Relaxed crystal structures

KNiPO4 (Pna21), relaxed in r2SCAN+U:
{"group": "Pna2_1", "cell": {"a": 9.051, "b": 8.857, "c": 4.86}, "sites": [["K", "4a", 0.4812, 0.3272, 0.97], ["Ni", "4a", 0.3601, 0.8521, -0.0578], ["P", "4a", 0.302, 0.0604, 0.4136], ["O", "4a", 0.1522, 0.1315, 0.4961], ["O", "4a", 0.3207, 0.9041, 0.5507], ["O", "4a", 0.297, 0.0392, 0.0982], ["O", "4a", 0.4256, 0.1719, 0.4902]]}

RbNiPO4 (Pna21), relaxed in r2SCAN+U:
{"group": "Pna2_1", "cell": {"a": 9.304, "b": 9.007, "c": 4.994}, "sites": [["Rb", "4a", 0.4851, 0.3314, 0.96], ["Ni", "4a", 0.358, 0.8616, 0.9314], ["P", "4a", 0.3074, 0.067, 0.4089], ["O", "4a", 0.1665, 0.1465, 0.4898], ["O", "4a", 0.3193, 0.9159, 0.5534], ["O", "4a", 0.2971, 0.0406, 0.1034], ["O", "4a", 0.4347, 0.1701, 0.4721]]}

KNiO(PO4) (Pna21), relaxed in r2SCAN+U:
{"group": "Pna2_1", "cell": {"a": 12.691, "b": 6.353, "c": 9.991}, "sites": [["K", "4a", 0.3885, 0.7756, 0.688], ["K", "4a", 0.1026, 0.7017, 0.9419], ["Ni", "4a", 0.3788, 0.5019, 1.0072], ["Ni", "4a", 0.2466, 0.2571, 0.7635], ["P", "4a", 0.4985, 0.3202, 0.7585], ["P", "4a", 0.1824, 0.5068, 0.5097], ["O", "4a", 0.4818, 0.4825, 0.8713], ["O", "4a", 0.5122, 0.4572, 0.6321], ["O", "4a", 0.4005, 0.1805, 0.7409], ["O", "4a", 0.5923, 0.1732, 0.7828], ["O", "4a", 0.2295, 0.9727, 0.3872], ["O", "4a", 0.2238, 0.0359, 0.6367], ["O", "4a", 0.1122, 0.3187, 0.4734], ["O", "4a", 0.1088, 0.6919, 0.5398], ["O", "4a", 0.2635, 0.5527, 0.3969], ["O", "4a", 0.2593, 0.4559, 0.6253]]}

Ba3Ni2O4(PO4)2 (R-3m), relaxed in r2SCAN+U:
{"group": "R-3m", "cell": {"a": 5.593, "c": 58.568}, "sites": [["Ba", "6c", 0, 0, 0.3933], ["Ba", "6c", 0, 0, 0.1058], ["Ba", "6c", 0, 0, 0.8186], ["Ni", "3a", 0, 0, 0], ["Ni", "9e", 0.5, 0, 0], ["P", "6c", 0, 0, 0.7469], ["P", "6c", 0, 0, 0.4665], ["O", "6c", 0, 0, 0.6829], ["O", "18h", 0.1721, 0.8279, 0.0164], ["O", "18h", 0.8163, 0.1837, 0.0715], ["O", "6c", 0, 0, 0.7734], ["O", "6c", 0, 0, 0.4403], ["O", "18h", 0.1829, 0.8171, 0.1423]]}

Ba3Ni2O4(PO4)2 (C2/m), relaxed in PBE0:
{"group": "C2/m", "cell": {"a": 9.743, "b": 5.541, "c": 20.003, "beta": 100.25}, "sites": [["Ba", "4i", 0.0976, 0, 0.3191], ["Ba", "4i", 0.1813, 0, 0.5441], ["Ba", "4i", 0.3887, 0, 0.1808], ["Ni", "2a", 0, 0, 0], ["Ni", "2b", 0, 0.5, 0], ["Ni", "4e", 0.25, 0.25, 0], ["P", "4i", 0.2527, 0, 0.7579], ["P", "4i", 0.4666, 0, 0.3995], ["O", "4i", 0.116, 0, 0.7852], ["O", "4i", 0.1995, 0, 0.051], ["O", "4i", 0.223, 0, 0.6792], ["O", "4i", 0.3169, 0, 0.9527], ["O", "4i", 0.3251, 0, 0.4246], ["O", "4i", 0.4442, 0, 0.3218], ["O", "8j", 0.0503, 0.2731, 0.4278], ["O", "8j", 0.0683, 0.2516, 0.9532], ["O", "8j", 0.162, 0.2744, 0.2177]]}

Sr3Ni2O4(PO4)2 (C2/m), relaxed in r2SCAN+U:
{"group": "C2/m", "cell": {"a": 9.555, "b": 5.458, "c": 18.544, "beta": 100.4}, "sites": [["Sr", "4i", 0.0954, 0, 0.3176], ["Sr", "4i", 0.1803, 0, 0.541], ["Sr", "4i", 0.3925, 0, 0.1824], ["Ni", "2a", 0, 0, 0], ["Ni", "2b", 0, 0.5, 0], ["Ni", "4e", 0.25, 0.25, 0], ["P", "4i", 0.2498, 0, 0.7575], ["P", "4i", 0.4689, 0, 0.3993], ["O", "4i", 0.1115, 0, 0.7887], ["O", "4i", 0.1987, 0, 0.0565], ["O", "4i", 0.2126, 0, 0.6727], ["O", "4i", 0.3155, 0, 0.947], ["O", "4i", 0.3227, 0, 0.4245], ["O", "4i", 0.4488, 0, 0.3155], ["O", "8j", 0.0548, 0.2685, 0.4292], ["O", "8j", 0.0667, 0.2523, 0.947], ["O", "8j", 0.1624, 0.2698, 0.217]]}

Sr13Ni8O16(PO4)8 (C2/m), relaxed in r2SCAN+U:
{"group": "C2/m", "cell": {"a": 9.567, "b": 5.481, "c": 37.423, "beta": 95.01}, "sites": [["Sr", "2a", 0, 0, 0], ["Sr", "4i", 0.7251, 0, 0.1697], ["Sr", "4i", 0.4033, 0, 0.2355], ["Sr", "4i", 0.1025, 0, 0.3044], ["Sr", "4i", 0.4485, 0, 0.3451], ["Sr", "4i", 0.1398, 0, 0.4124], ["Sr", "4i", 0.8268, 0, 0.4794], ["Ni", "4i", 0.3657, 0, 0.0817], ["Ni", "4i", 0.8652, 0, 0.0809], ["Ni", "8j", 0.6159, 0.2494, 0.0808], ["P", "4i", 0.0718, 0, 0.1987], ["P", "4i", 0.7623, 0, 0.2756], ["P", "4i", 0.7897, 0, 0.3739], ["P", "4i", 0.4826, 0, 0.4508], ["O", "4i", 0.5545, 0, 0.1083], ["O", "4i", 0.179, 0, 0.0529], ["O", "4i", 0.6903, 0, 0.0544], ["O", "4i", 0.0407, 0, 0.1066], ["O", "8j", 0.4424, 0.2565, 0.0541], ["O", "8j", 0.2873, 0.2606, 0.1073], ["O", "4i", 0.2154, 0, 0.1833], ["O", "8j", 0.4887, 0.2705, 0.1864], ["O", "4i", 0.0948, 0, 0.2402], ["O", "4i", 0.7571, 0, 0.2346], ["O", "4i", 0.6118, 0, 0.288], ["O", "8j", 0.3427, 0.269, 0.2901], ["O", "4i", 0.9393, 0, 0.3608], ["O", "8j", 0.2088, 0.269, 0.3596], ["O", "4i", 0.7992, 0, 0.415], ["O", "4i", 0.4665, 0, 0.4098], ["O", "4i", 0.3347, 0, 0.465], ["O", "8j", 0.0641, 0.2685, 0.4646]]}

Ba3Ni2O4(PO4)2 (C2/m), relaxed in r2SCAN+U:
{"group": "C2/m", "cell": {"a": 9.733, "b": 5.566, "c": 19.812, "beta": 99.81}, "sites": [["Ba", "4i", 0.1017, 0, 0.3173], ["Ba", "4i", 0.1816, 0, 0.5443], ["Ba", "4i", 0.3919, 0, 0.1799], ["Ni", "2a", 0, 0, 0], ["Ni", "2b", 0, 0.5, 0], ["Ni", "4e", 0.25, 0.25, 0], ["P", "4i", 0.2525, 0, 0.7593], ["P", "4i", 0.4662, 0, 0.3996], ["O", "4i", 0.114, 0, 0.7864], ["O", "4i", 0.1971, 0, 0.0516], ["O", "4i", 0.2245, 0, 0.6798], ["O", "4i", 0.317, 0, 0.9513], ["O", "4i", 0.3251, 0, 0.4261], ["O", "4i", 0.4414, 0, 0.321], ["O", "8j", 0.0503, 0.2735, 0.4273], ["O", "8j", 0.0685, 0.252, 0.9518], ["O", "8j", 0.1627, 0.2748, 0.2151]]}

Pb3Ni2O4(PO4)2 (C2/m), relaxed in r2SCAN+U:
{"group": "C2/m", "cell": {"a": 9.776, "b": 5.473, "c": 18.9, "beta": 98.06}, "sites": [["Pb", "4i", 0.1012, 0, 0.3138], ["Pb", "4i", 0.1689, 0, 0.5488], ["Pb", "4i", 0.3655, 0, 0.1829], ["Ni", "2a", 0, 0, 0], ["Ni", "2b", 0, 0.5, 0], ["Ni", "4e", 0.25, 0.25, 0], ["P", "4i", 0.2446, 0, 0.75], ["P", "4i", 0.4527, 0, 0.3903], ["O", "4i", 0.101, 0, 0.7755], ["O", "4i", 0.1935, 0, 0.0547], ["O", "4i", 0.2342, 0, 0.6684], ["O", "4i", 0.3207, 0, 0.9489], ["O", "4i", 0.3087, 0, 0.4162], ["O", "4i", 0.4407, 0, 0.3089], ["O", "8j", 0.0297, 0.2655, 0.4204], ["O", "8j", 0.0723, 0.2509, 0.9496], ["O", "8j", 0.1794, 0.2655, 0.2203]]}

CsNiPO4 (Pna21), relaxed in r2SCAN+U:
{"group": "Pna2_1", "cell": {"a": 9.587, "b": 9.232, "c": 5.166}, "sites": [["Cs", "4a", 0.4896, 0.3331, 0.96], ["Ni", "4a", 0.3529, 0.8742, 0.9344], ["P", "4a", 0.3146, 0.0753, 0.4195], ["O", "4a", 0.1865, 0.1673, 0.4961], ["O", "4a", 0.3156, 0.9321, 0.5734], ["O", "4a", 0.2984, 0.0428, 0.1271], ["O", "4a", 0.4475, 0.1645, 0.468]]}

Ba3Ni2O4(PO4)2 (P-3m1), relaxed in r2SCAN+U:
{"group": "P-3m1", "cell": {"a": 5.585, "c": 38.211}, "sites": [["Ba", "2d", "1/3", "2/3", 0.153], ["Ba", "2c", 0, 0, 0.2223], ["Ba", "2d", "1/3", "2/3", 0.7074], ["Ba", "2c", 0, 0, 0.3387], ["Ba", "2d", "1/3", "2/3", 0.5922], ["Ba", "2d", "1/3", "2/3", 0.4767], ["Ni", "2c", 0, 0, 0.0604], ["Ni", "6i", 0.5001, 0.4999, 0.0597], ["P", "2d", "1/3", "2/3", 0.8169], ["P", "2d", "1/3", "2/3", 0.2644], ["P", "2d", "1/3", "2/3", 0.3669], ["P", "2c", 0, 0, 0.4488], ["O", "2d", "1/3", "2/3", 0.9154], ["O", "6i", 0.1702, 0.8298, 0.0849], ["O", "2d", "1/3", "2/3", 0.0351], ["O", "6i", 0.8319, 0.1681, 0.0353], ["O", "6i", 0.8165, 0.1835, 0.1696], ["O", "2d", "1/3", "2/3", 0.7764], ["O", "2d", "1/3", "2/3", 0.2242], ["O", "6i", 0.1827, 0.8173, 0.2783], ["O", "6i", 0.4839, 0.5161, 0.353], ["O", "2d", "1/3", "2/3", 0.4071], ["O", "2c", 0, 0, 0.4086], ["O", "6i", 0.8494, 0.1506, 0.4627]]}

Ba3Ni2O4(PO4)2 (C2/m), relaxed in r2SCAN+U:
{"group": "C2/m", "cell": {"a": 11.636, "b": 5.419, "c": 9.125, "beta": 111.78}, "sites": [["Ba", "2d", 0, 0.5, 0.5], ["Ba", "4i", 0.0767, 0, 0.2232], ["Ni", "4e", 0.25, 0.25, 0], ["P", "4i", 0.7724, 0, 0.3093], ["O", "4i", 0.1402, 0, -0.0154], ["O", "4i", 0.3639, 0, 0.0243], ["O", "8j", 0.7938, 0.2379, 0.2255], ["O", "4i", 0.645, 0, 0.323], ["O", "4i", 0.8758, 0, 0.4724]]}
